Relaxed structures from a DFT study of these cases:
- pseudomorphic Rh on Pd(110)
- Rh (Fm-3m)

They can include metastable forms and reference structures, such as a clean host or a free molecule. Learned potentials proposed many of the starting structures, and made any amorphous part.

Whole layers (Pd11Rh, net moment 6.4 μB), relaxed in r2SCAN+rVV10 with the first 3 atoms held:
12
Lattice="2.7509 0 0 0 3.8904 0 0 0 35.8" pbc="T T F"
Pd 0 0 2
Pd 1.375 1.945 3.376
Pd 0 0 4.751
Pd 1.375 1.945 6.14
Pd 0 0 7.51
Pd 1.375 1.945 8.89
Pd 0 0 10.273
Pd 1.375 1.945 11.658
Pd 0 0 13.028
Pd 1.375 1.945 14.41
Pd 0 0 15.88
Rh 1.375 1.945 17.029

Whole layers (Pd11Rh, net moment 1.7 μB), relaxed in PBEsol with the first 3 atoms held:
12
Lattice="2.7403 0 0 0 3.8754 0 0 0 35.6618" pbc="T T F"
Pd 0 0 1.992
Pd 1.37 1.938 3.362
Pd 0 0 4.733
Pd 1.37 1.938 6.112
Pd 0 0 7.476
Pd 1.37 1.938 8.85
Pd 0 0 10.218
Pd 1.37 1.938 11.592
Pd 0 0 12.96
Pd 1.37 1.938 14.315
Pd 0 0 15.804
Rh 1.37 1.938 16.901

Whole layers (Pd11Rh, net moment 2.5 μB), relaxed in rev-vdW-DF2 with the first 3 atoms held:
12
Lattice="2.769 0 0 0 3.916 0 0 0 36.0356" pbc="T T F"
Pd 0 0 2.013
Pd 1.385 1.958 3.398
Pd 0 0 4.782
Pd 1.385 1.958 6.177
Pd 0 0 7.555
Pd 1.385 1.958 8.943
Pd 0 0 10.327
Pd 1.385 1.958 11.716
Pd 0 0 13.097
Pd 1.385 1.958 14.47
Pd 0 0 15.97
Rh 1.385 1.958 17.089

Whole layers (Pd11Rh, net moment 5.1 μB), relaxed in RPBE with the first 3 atoms held:
12
Lattice="2.8144 0 0 0 3.9801 0 0 0 36.6255" pbc="T T F"
Pd 0 0 2.046
Pd 1.407 1.99 3.453
Pd 0 0 4.86
Pd 1.407 1.99 6.28
Pd 0 0 7.681
Pd 1.407 1.99 9.09
Pd 0 0 10.503
Pd 1.407 1.99 11.917
Pd 0 0 13.317
Pd 1.407 1.99 14.725
Pd 0 0 16.243
Rh 1.407 1.99 17.382

Whole layers (Pd11Rh2), relaxed in PBEsol with the first 3 atoms held:
13
Lattice="2.7403 0 0 0 3.8754 0 0 0 35.6618" pbc="T T F"
Pd 0 0 1.992
Pd 1.37 1.938 3.362
Pd 0 0 4.733
Pd 1.37 1.938 6.112
Pd 2.74 0 7.474
Pd 1.369 1.938 8.848
Pd 2.739 0 10.218
Pd 1.369 1.938 11.582
Pd 2.739 0 12.952
Pd 1.369 1.938 14.328
Pd 2.739 0 15.656
Rh 1.369 1.938 17.163
Rh 2.739 0 18.207

Whole layers (Pd11Rh2), relaxed in rev-vdW-DF2 with the first 3 atoms held:
13
Lattice="2.769 0 0 0 3.916 0 0 0 36.0356" pbc="T T F"
Pd 0 0 2.013
Pd 1.385 1.958 3.398
Pd 0 0 4.782
Pd 1.385 1.958 6.177
Pd 0 0 7.553
Pd 1.384 1.958 8.941
Pd 0 0 10.326
Pd 1.384 1.958 11.704
Pd 2.769 0 13.088
Pd 1.384 1.958 14.478
Pd 2.769 0 15.818
Rh 1.385 1.958 17.344
Rh 0 0 18.394

Whole layers (Pd11Rh2, net moment 4.1 μB), relaxed in RPBE with the first 3 atoms held:
13
Lattice="2.8144 0 0 0 3.9801 0 0 0 36.6255" pbc="T T F"
Pd 0 0 2.046
Pd 1.407 1.99 3.453
Pd 0 0 4.86
Pd 1.408 1.99 6.28
Pd 0.001 0 7.676
Pd 1.408 1.99 9.091
Pd 0.002 0 10.497
Pd 1.409 1.99 11.906
Pd 0.002 0 13.315
Pd 1.41 1.99 14.725
Pd 0.002 0 16.099
Rh 1.409 1.99 17.646
Rh 0.001 0 18.7

Whole layers (Pd11Rh2, net moment 6.8 μB), relaxed in r2SCAN+rVV10 with the first 3 atoms held:
13
Lattice="2.7509 0 0 0 3.8904 0 0 0 35.8" pbc="T T F"
Pd 0 0 2
Pd 1.375 1.945 3.376
Pd 0 0 4.751
Pd 1.375 1.945 6.141
Pd 0 0 7.507
Pd 1.375 1.945 8.894
Pd 0 0 10.268
Pd 1.375 1.945 11.654
Pd 0 0 13.034
Pd 1.376 1.945 14.411
Pd 0 0 15.774
Rh 1.376 1.945 17.247
Rh 0.002 0 18.355

Whole layers (Pd11Rh2, net moment 5.2 μB), relaxed in r2SCAN+rVV10 with the first 3 atoms held:
13
Lattice="2.7509 0 0 0 3.8904 0 0 0 35.8" pbc="T T F"
Pd 0 0 2
Pd 1.375 1.945 3.376
Pd 0 0 4.751
Pd 1.375 1.945 6.14
Pd 0 0 7.506
Pd 1.375 1.945 8.889
Pd 0 0 10.266
Pd 1.375 1.945 11.642
Pd 0 0 13.023
Pd 1.375 1.945 14.397
Pd 0 0 15.824
Rh 1.375 1.945 17.108
Rh 1.375 0 18.501

Whole layers (Pd11Rh2, net moment 5.8 μB), relaxed in r2SCAN+rVV10 with the first 3 atoms held:
13
Lattice="2.7509 0 0 0 3.8904 0 0 0 35.8" pbc="T T F"
Pd 0 0 2
Pd 1.375 1.945 3.376
Pd 0 0 4.751
Pd 1.375 1.945 6.141
Pd 0 0 7.506
Pd 1.375 1.945 8.891
Pd 0 0 10.263
Pd 1.375 1.945 11.645
Pd 0 0 13.016
Pd 1.375 1.945 14.426
Pd 0 0 15.741
Rh 0 1.945 17.414
Rh 1.375 0 18.305

Whole layers (Pd11Rh2, net moment 2 μB), relaxed in r2SCAN+rVV10 with the first 3 atoms held:
13
Lattice="2.7509 0 0 0 3.8904 0 0 0 35.8" pbc="T T F"
Pd 0 0 2
Pd 1.375 1.945 3.376
Pd 0 0 4.751
Pd 1.375 1.945 6.141
Pd 0 0 7.504
Pd 1.375 1.945 8.89
Pd 0 0 10.263
Pd 1.375 1.945 11.644
Pd 0 0 13.016
Pd 1.375 1.945 14.438
Pd 0 0 15.727
Rh 0 1.945 17.399
Rh 0 0 18.796

Whole layers (Pd11Rh3), relaxed in PBEsol with the first 3 atoms held:
14
Lattice="2.7403 0 0 0 3.8754 0 0 0 35.6618" pbc="T T F"
Pd 0 0 1.992
Pd 1.37 1.938 3.362
Pd 0 0 4.733
Pd 1.37 1.938 6.112
Pd 2.74 0 7.475
Pd 1.369 1.938 8.848
Pd 2.739 0 10.221
Pd 1.369 1.938 11.591
Pd 2.739 0 12.958
Pd 1.368 1.938 14.344
Pd 2.738 0 15.696
Rh 1.368 1.938 17.046
Rh 2.738 0 18.396
Rh 1.367 1.938 19.544

Whole layers (Pd11Rh3), relaxed in rev-vdW-DF2 with the first 3 atoms held:
14
Lattice="2.769 0 0 0 3.916 0 0 0 36.0356" pbc="T T F"
Pd 0 0 2.013
Pd 1.385 1.958 3.398
Pd 0 0 4.782
Pd 1.385 1.958 6.177
Pd 0 0 7.554
Pd 1.385 1.958 8.941
Pd 0 0 10.329
Pd 1.385 1.958 11.713
Pd 0 0 13.094
Pd 1.385 1.958 14.495
Pd 0.001 0 15.859
Rh 1.385 1.958 17.222
Rh 0.001 0 18.582
Rh 1.385 1.958 19.74

Whole layers (Pd11Rh3, net moment 2.4 μB), relaxed in RPBE with the first 3 atoms held:
14
Lattice="2.8144 0 0 0 3.9801 0 0 0 36.6255" pbc="T T F"
Pd 0 0 2.046
Pd 1.407 1.99 3.453
Pd 0 0 4.86
Pd 1.407 1.99 6.28
Pd 0 0 7.677
Pd 1.407 1.99 9.088
Pd 0 0 10.499
Pd 1.407 1.99 11.906
Pd 0 0 13.312
Pd 1.407 1.99 14.737
Pd 0 0 16.122
Rh 1.408 1.99 17.501
Rh 0.002 0 18.881
Rh 1.41 1.99 20.035

Whole layers (Pd11Rh3, net moment 4.1 μB), relaxed in r2SCAN+rVV10 with the first 3 atoms held:
14
Lattice="2.7509 0 0 0 3.8904 0 0 0 35.8" pbc="T T F"
Pd 0 0 2
Pd 1.375 1.945 3.376
Pd 0 0 4.751
Pd 1.375 1.945 6.142
Pd 2.751 0 7.507
Pd 1.375 1.945 8.891
Pd 2.75 0 10.268
Pd 1.375 1.945 11.647
Pd 2.75 0 13.019
Pd 1.374 1.945 14.411
Pd 2.749 0 15.754
Rh 1.373 1.945 17.196
Rh 2.749 0 18.383
Rh 2.749 1.945 19.798

Whole layers (Pd11Rh3, net moment 7.5 μB), relaxed in r2SCAN+rVV10 with the first 3 atoms held:
14
Lattice="2.7509 0 0 0 3.8904 0 0 0 35.8" pbc="T T F"
Pd 0 0 2
Pd 1.375 1.945 3.376
Pd 0 0 4.751
Pd 1.376 1.945 6.142
Pd 0.001 0 7.509
Pd 1.376 1.945 8.891
Pd 0.001 0 10.272
Pd 1.377 1.945 11.649
Pd 0.002 0 13.029
Pd 1.377 1.945 14.407
Pd 0.002 0 15.835
Rh 1.378 1.945 17.073
Rh 1.382 0 18.683
Rh 0.007 1.945 19.538

Whole layers (Pd11Rh3, net moment 7.2 μB), relaxed in r2SCAN+rVV10 with the first 3 atoms held:
14
Lattice="2.7509 0 0 0 3.8904 0 0 0 35.8" pbc="T T F"
Pd 0 0 2
Pd 1.375 1.945 3.376
Pd 0 0 4.751
Pd 1.375 1.945 6.141
Pd 0 0 7.508
Pd 1.375 1.945 8.89
Pd 0 0 10.273
Pd 1.375 1.945 11.649
Pd 0 0 13.03
Pd 1.375 1.945 14.414
Pd 0 0 15.835
Rh 1.375 1.945 17.068
Rh 1.375 0 18.628
Rh 1.375 1.945 20.063

Whole layers (Pd11Rh3, net moment 7 μB), relaxed in r2SCAN+rVV10 with the first 3 atoms held:
14
Lattice="2.7509 0 0 0 3.8904 0 0 0 35.8" pbc="T T F"
Pd 0 0 2
Pd 1.375 1.945 3.376
Pd 0 0 4.751
Pd 1.375 1.945 6.142
Pd 2.75 0 7.508
Pd 1.375 1.945 8.89
Pd 2.75 0 10.273
Pd 1.374 1.945 11.648
Pd 2.749 0 13.031
Pd 1.374 1.945 14.421
Pd 2.749 0 15.787
Rh 1.373 1.945 17.133
Rh 2.749 0 18.535
Rh 1.373 1.945 19.647

Whole layers (Pd11Rh3, net moment 3.6 μB), relaxed in r2SCAN+rVV10 with the first 3 atoms held:
14
Lattice="2.7509 0 0 0 3.8904 0 0 0 35.8" pbc="T T F"
Pd 0 0 2
Pd 1.375 1.945 3.376
Pd 0 0 4.751
Pd 1.375 1.945 6.141
Pd 0 0 7.505
Pd 1.375 1.945 8.89
Pd 0 0 10.262
Pd 1.375 1.945 11.645
Pd 0 0 13.013
Pd 1.375 1.945 14.434
Pd 0 0 15.731
Rh 0 1.945 17.368
Rh 1.375 0 18.404
Rh 1.375 1.945 19.83

Whole layers (Pd11Rh3, net moment 6.8 μB), relaxed in r2SCAN+rVV10 with the first 3 atoms held:
14
Lattice="2.7509 0 0 0 3.8904 0 0 0 35.8" pbc="T T F"
Pd 0 0 2
Pd 1.375 1.945 3.376
Pd 0 0 4.751
Pd 1.375 1.945 6.142
Pd 0 0 7.507
Pd 1.375 1.945 8.89
Pd 0 0 10.265
Pd 1.375 1.945 11.647
Pd 0 0 13.008
Pd 1.375 1.945 14.445
Pd 0 0 15.702
Rh 0 1.945 17.299
Rh 0 0 18.89
Rh 1.375 1.945 19.732

Whole layers (Pd11Rh3, net moment 7.4 μB), relaxed in r2SCAN+rVV10 with the first 3 atoms held:
14
Lattice="2.7509 0 0 0 3.8904 0 0 0 35.8" pbc="T T F"
Pd 0 0 2
Pd 1.375 1.945 3.376
Pd 0 0 4.751
Pd 1.375 1.945 6.142
Pd 0 0 7.506
Pd 1.375 1.945 8.891
Pd 0 0 10.265
Pd 1.375 1.945 11.646
Pd 0 0 13.012
Pd 1.375 1.945 14.447
Pd 0 0 15.713
Rh 0 1.945 17.341
Rh 0 0 18.875
Rh 0 1.945 20.308

Whole layers (Pd11Rh, net moment 6.3 μB), relaxed in r2SCAN+rVV10 with the first 3 atoms held:
12
Lattice="2.7509 0 0 0 3.8904 0 0 0 35.8" pbc="T T F"
Pd 0 0 2
Pd 1.375 1.945 3.376
Pd 0 0 4.751
Pd 1.375 1.945 6.142
Pd 0 0 7.51
Pd 1.375 1.945 8.894
Pd 0 0 10.273
Pd 1.375 1.945 11.647
Pd 0 0 13.018
Pd 1.375 1.945 14.406
Rh 0 0 15.759
Pd 1.375 1.945 17.047

Whole layers (Pd11Rh), relaxed in PBEsol with the first 3 atoms held:
12
Lattice="2.7403 0 0 0 3.8754 0 0 0 35.6618" pbc="T T F"
Pd 0 0 1.992
Pd 1.37 1.938 3.362
Pd 0 0 4.733
Pd 1.37 1.938 6.111
Pd 0 0 7.476
Pd 1.37 1.938 8.847
Pd 0 0 10.216
Pd 1.37 1.938 11.577
Pd 0 0 12.959
Pd 1.37 1.938 14.308
Rh 0 0 15.695
Pd 1.37 1.938 16.932

Whole layers (Pd11Rh), relaxed in rev-vdW-DF2 with the first 3 atoms held:
12
Lattice="2.769 0 0 0 3.916 0 0 0 36.0356" pbc="T T F"
Pd 0 0 2.013
Pd 1.385 1.958 3.398
Pd 0 0 4.782
Pd 1.385 1.958 6.176
Pd 0 0 7.555
Pd 1.385 1.958 8.94
Pd 0 0 10.323
Pd 1.385 1.958 11.699
Pd 0 0 13.094
Pd 1.385 1.958 14.461
Rh 0 0 15.854
Pd 1.385 1.958 17.114

Whole layers (Pd11Rh, net moment 4.7 μB), relaxed in RPBE with the first 3 atoms held:
12
Lattice="2.8144 0 0 0 3.9801 0 0 0 36.6255" pbc="T T F"
Pd 0 0 2.046
Pd 1.407 1.99 3.453
Pd 0 0 4.86
Pd 1.407 1.99 6.281
Pd 0 0 7.68
Pd 1.407 1.99 9.092
Pd 0 0 10.503
Pd 1.407 1.99 11.903
Pd 0 0 13.313
Pd 1.407 1.99 14.717
Rh 0 0 16.104
Pd 1.407 1.99 17.404
